Relaxed structures from a DFT study of gaseous SFCl; name: chlorofluorosulfur

They can include metastable forms and fragments. An ion may have rearranged or come apart. Learned potentials proposed many of the starting structures.

The neutral form of SFCl (1 Cl, 1 F and 1 S atoms, singlet), relaxed in ωB97X-D3(BJ):
3
pbc="F F F"
S -0.399 0.454 -0.48
F -0.859 0.199 1.037
Cl 1.258 -0.653 -0.557

The cation of SFCl (1 Cl, 1 F and 1 S atoms, charge +1, doublet), relaxed in ωB97X-D3(BJ):
3
pbc="F F F"
S -0.367 0.409 -0.445
F -0.853 0.211 0.995
Cl 1.22 -0.62 -0.55

The anion of SFCl (1 Cl, 1 F and 1 S atoms, charge -1, doublet), relaxed in ωB97X-D3(BJ):
3
pbc="F F F"
S -0.203 0.185 -0.154
F -1.634 0.849 0.606
Cl 1.838 -1.033 -0.452
